Relaxed surfaces of CoGeMn4 (P42/mmc)

Miller indices refer to the conventional cell with roughly a = 6.0 Å, c = 8.6 Å. A slab's termination, or an adsorbate's site, needn't be the most stable one. Unless it was free, the lattice is the bulk crystal's, which may come from another functional.

A (110) slab (12 Co, 12 Ge and 48 Mn atoms), relaxed in r2SCAN with the first 24 atoms held:
72
Lattice="8.4966 0 0 0 8.7924 0 0 0 25.3879" pbc="T T F"
Mn 2.818 3.238 11.536
Mn 5.679 3.238 11.536
Mn 1.43 5.554 11.536
Mn 7.066 5.554 11.536
Co 4.248 1.108 11.586
Ge 0 3.311 11.609
Ge 4.248 5.481 11.609
Co 0 7.684 11.586
Mn 1.398 1.043 11.651
Mn 7.099 1.043 11.651
Mn 2.851 7.75 11.651
Mn 5.646 7.75 11.651
Mn 2.851 1.043 13.737
Mn 5.646 1.043 13.737
Mn 1.398 7.75 13.737
Mn 7.099 7.75 13.737
Co 0 1.108 13.802
Ge 4.248 3.311 13.779
Ge 0 5.481 13.779
Co 4.248 7.684 13.802
Mn 1.43 3.238 13.852
Mn 7.066 3.238 13.852
Mn 2.818 5.554 13.852
Mn 5.679 5.554 13.852
Ge 4.248 1.142 6.828
Ge 0 7.632 6.827
Mn 1.392 1.083 7.147
Mn 7.104 1.083 7.147
Mn 2.855 7.692 7.144
Mn 5.641 7.692 7.144
Mn 2.873 3.313 7.282
Mn 5.623 3.313 7.282
Mn 1.375 5.46 7.283
Mn 7.122 5.46 7.283
Co 0 3.242 7.459
Co 4.248 5.533 7.46
Ge 0 1.086 9.371
Mn 2.867 1.138 9.382
Mn 5.63 1.138 9.382
Mn 1.422 3.33 9.382
Mn 7.075 3.33 9.382
Mn 2.826 5.437 9.383
Mn 5.671 5.437 9.383
Mn 1.382 7.63 9.38
Mn 7.114 7.63 9.38
Ge 4.248 7.679 9.368
Co 4.248 3.293 9.466
Co 0 5.476 9.469
Co 0 3.317 15.919
Co 4.248 5.5 15.922
Ge 4.248 1.114 16.02
Mn 1.382 1.163 16.008
Mn 7.114 1.163 16.008
Mn 2.826 3.356 16.005
Mn 5.671 3.356 16.005
Mn 1.422 5.463 16.005
Mn 7.075 5.463 16.005
Ge 0 7.706 16.017
Mn 2.867 7.654 16.006
Mn 5.63 7.654 16.006
Co 4.248 3.26 17.928
Co 0 5.55 17.929
Mn 1.375 3.332 18.105
Mn 7.122 3.332 18.105
Mn 2.873 5.479 18.106
Mn 5.623 5.479 18.106
Mn 2.855 1.1 18.244
Mn 5.641 1.1 18.244
Mn 1.392 7.71 18.241
Mn 7.104 7.71 18.241
Ge 0 1.16 18.561
Ge 4.248 7.65 18.56

A (100) slab (8 Co, 8 Ge and 32 Mn atoms, net moment 1.1 μB), relaxed in r2SCAN with the first 18 atoms held:
48
Lattice="6.2172 0 0 0 8.4966 0 0 0 26.7144" pbc="T T F"
Mn 3.109 2.818 11.72
Mn 0 2.851 11.723
Mn 0 5.646 11.723
Mn 3.109 5.679 11.72
Co 0 0 11.816
Ge 3.109 0 11.823
Mn 1.471 1.43 13.357
Mn 4.746 1.43 13.357
Ge 1.574 4.248 13.357
Ge 4.643 4.248 13.357
Mn 1.471 7.066 13.357
Mn 4.746 7.066 13.357
Co 0 0 14.898
Ge 3.109 0 14.892
Mn 3.109 2.818 14.994
Mn 0 2.851 14.991
Mn 0 5.646 14.991
Mn 3.109 5.679 14.994
Mn 1.546 1.365 7.382
Ge 1.556 4.248 7.406
Mn 1.546 7.131 7.382
Ge 3.691 0 8.206
Co 6.157 0 8.823
Mn 6.126 2.85 8.789
Mn 3.208 2.852 8.783
Mn 3.208 5.644 8.783
Mn 6.126 5.647 8.789
Mn 1.519 1.365 10.201
Mn 1.519 7.131 10.201
Mn 4.696 1.378 10.279
Co 1.568 4.248 10.268
Co 4.652 4.248 10.321
Mn 4.696 7.119 10.279
Mn 1.521 1.378 16.435
Co 1.565 4.248 16.393
Co 4.649 4.248 16.447
Mn 1.521 7.119 16.435
Mn 4.699 1.365 16.514
Mn 4.699 7.131 16.514
Co 0.06 0 17.891
Mn 0.092 2.85 17.926
Mn 3.009 2.852 17.931
Mn 0.092 5.647 17.926
Mn 3.009 5.644 17.931
Ge 2.526 0 18.508
Mn 4.671 1.365 19.332
Ge 4.661 4.248 19.308
Mn 4.671 7.131 19.332

A (101) slab (12 Co, 12 Ge and 48 Mn atoms, net moment 0.5 μB), relaxed in r2SCAN with the first 30 atoms held:
72
Lattice="6.2172 0 0 0 10.5283 0 0 0 29.3322" pbc="T T F"
Mn 0 0.014 11.664
Mn 3.109 0.043 11.681
Ge 1.574 8.45 12.157
Ge 4.643 8.45 12.157
Mn 3.109 6.329 12.634
Mn 0 6.357 12.651
Mn 1.475 4.314 12.983
Mn 4.742 4.314 12.983
Co 0 2.26 13.422
Ge 3.109 2.256 13.428
Mn 1.471 0.196 13.821
Mn 4.746 0.196 13.821
Mn 0 8.613 14.301
Mn 3.109 8.637 14.323
Co 1.567 6.614 14.666
Co 4.65 6.614 14.666
Mn 0 4.615 15.031
Mn 3.109 4.591 15.009
Mn 1.471 2.504 15.511
Mn 4.746 2.504 15.511
Co 0 0.44 15.91
Ge 3.109 0.444 15.905
Mn 1.475 8.915 16.349
Mn 4.742 8.915 16.349
Mn 0 6.871 16.682
Mn 3.109 6.9 16.698
Ge 1.574 4.778 17.175
Ge 4.643 4.778 17.175
Mn 0 2.686 17.668
Mn 3.109 2.657 17.651
Ge 4.672 1.333 7.464
Mn 0.106 9.945 7.719
Mn 3.02 9.954 7.718
Ge 3.47 5.749 8.002
Mn 1.572 7.548 7.957
Mn 4.688 7.898 8.02
Co 6.025 5.868 8.64
Mn 4.77 3.705 8.727
Mn 1.493 4.045 8.668
Mn 0.143 1.727 9.272
Mn 2.994 1.734 9.283
Co 1.567 10.205 9.741
Co 4.663 10.249 9.706
Mn 0.007 8.216 10.004
Mn 3.103 8.229 10.02
Mn 1.525 6.147 10.457
Mn 4.651 6.111 10.535
Ge 3.071 4.088 10.823
Co 0.029 4.094 10.909
Mn 4.744 2.071 11.291
Mn 1.486 2.056 11.364
Mn 1.473 0.629 18.041
Mn 4.731 0.644 17.968
Co 6.188 9.135 18.423
Ge 3.147 9.14 18.509
Mn 1.566 7.117 18.798
Mn 4.692 7.081 18.875
Mn 3.114 4.999 19.312
Mn 6.21 5.012 19.328
Co 1.554 2.979 19.626
Co 4.65 3.023 19.591
Mn 3.223 0.965 20.049
Mn 6.074 0.972 20.06
Mn 1.447 9.523 20.606
Co 0.193 7.36 20.692
Mn 4.724 9.183 20.664
Mn 1.53 5.33 21.313
Ge 2.748 7.479 21.33
Mn 4.645 5.68 21.375
Mn 3.197 3.274 21.614
Mn 6.112 3.283 21.613
Ge 1.545 1.367 21.868

A (210) slab (16 Co, 16 Ge and 64 Mn atoms, net moment 0.1 μB), relaxed in r2SCAN with the first 38 atoms held:
96
Lattice="8.4966 0 0 0 13.902 0 0 0 25.4251" pbc="T T F"
Mn 1.43 5.487 10.664
Mn 7.066 5.487 10.664
Mn 1.398 12.441 10.663
Mn 7.099 12.441 10.663
Mn 2.818 0.658 11.248
Mn 5.679 0.658 11.248
Ge 0 0.704 11.34
Ge 0 7.637 11.305
Mn 2.818 7.683 11.397
Mn 5.679 7.683 11.397
Ge 4.248 2.763 12.026
Mn 1.43 2.855 11.98
Mn 7.066 2.855 11.98
Co 4.248 9.72 12.023
Mn 1.398 9.803 11.982
Mn 7.099 9.803 11.982
Mn 2.851 11.781 12.641
Mn 5.646 11.781 12.641
Co 0 4.86 12.701
Co 0 11.823 12.724
Mn 2.851 4.901 12.784
Mn 5.646 4.901 12.784
Ge 4.248 0.018 13.399
Mn 1.398 6.88 13.443
Mn 7.099 6.88 13.443
Co 4.248 6.963 13.402
Mn 1.43 13.828 13.445
Mn 7.066 13.828 13.445
Mn 2.818 8.999 14.029
Mn 5.679 8.999 14.029
Ge 0 2.076 14.085
Ge 0 9.045 14.12
Mn 2.818 2.122 14.177
Mn 5.679 2.122 14.177
Mn 1.398 4.242 14.762
Mn 7.099 4.242 14.762
Mn 1.43 11.196 14.761
Mn 7.066 11.196 14.761
Mn 2.861 2.206 7.331
Mn 5.635 2.206 7.331
Co 0 2.17 7.457
Mn 1.361 4.179 8.003
Mn 7.136 4.179 8.003
Mn 1.409 11.193 8.046
Mn 7.087 11.193 8.046
Ge 4.248 11.33 7.983
Co 4.248 4.154 8.143
Ge 0 13.394 8.142
Ge 0 6.348 8.24
Mn 2.824 6.285 8.494
Mn 5.673 6.285 8.494
Mn 2.85 13.368 8.595
Mn 5.647 13.368 8.595
Ge 4.248 8.422 8.999
Mn 1.381 8.397 9.166
Mn 7.116 8.397 9.166
Co 4.248 1.445 9.331
Mn 1.386 1.455 9.26
Mn 7.111 1.455 9.26
Co 0 3.478 10.041
Mn 2.823 3.465 9.959
Mn 5.674 3.465 9.959
Co 0 10.396 9.991
Mn 2.871 10.389 10.009
Mn 5.625 10.389 10.009
Ge 4.248 5.607 10.609
Co 4.248 12.509 10.617
Co 4.248 4.174 14.809
Ge 4.248 11.076 14.816
Co 0 6.287 15.434
Mn 2.871 6.294 15.416
Mn 5.625 6.294 15.416
Co 0 13.205 15.384
Mn 2.823 13.218 15.466
Mn 5.674 13.218 15.466
Co 4.248 1.336 16.094
Mn 1.386 1.325 16.166
Mn 7.111 1.325 16.166
Mn 1.381 8.285 16.259
Mn 7.116 8.285 16.259
Ge 4.248 8.261 16.426
Mn 2.85 3.314 16.83
Mn 5.647 3.314 16.83
Mn 2.824 10.398 16.931
Mn 5.673 10.398 16.931
Ge 0 10.334 17.185
Ge 0 3.288 17.283
Co 4.248 12.529 17.282
Ge 4.248 5.352 17.442
Mn 1.409 5.489 17.379
Mn 7.087 5.489 17.379
Mn 1.361 12.503 17.422
Mn 7.136 12.503 17.422
Co 0 0.611 17.968
Mn 2.861 0.574 18.095
Mn 5.635 0.574 18.095
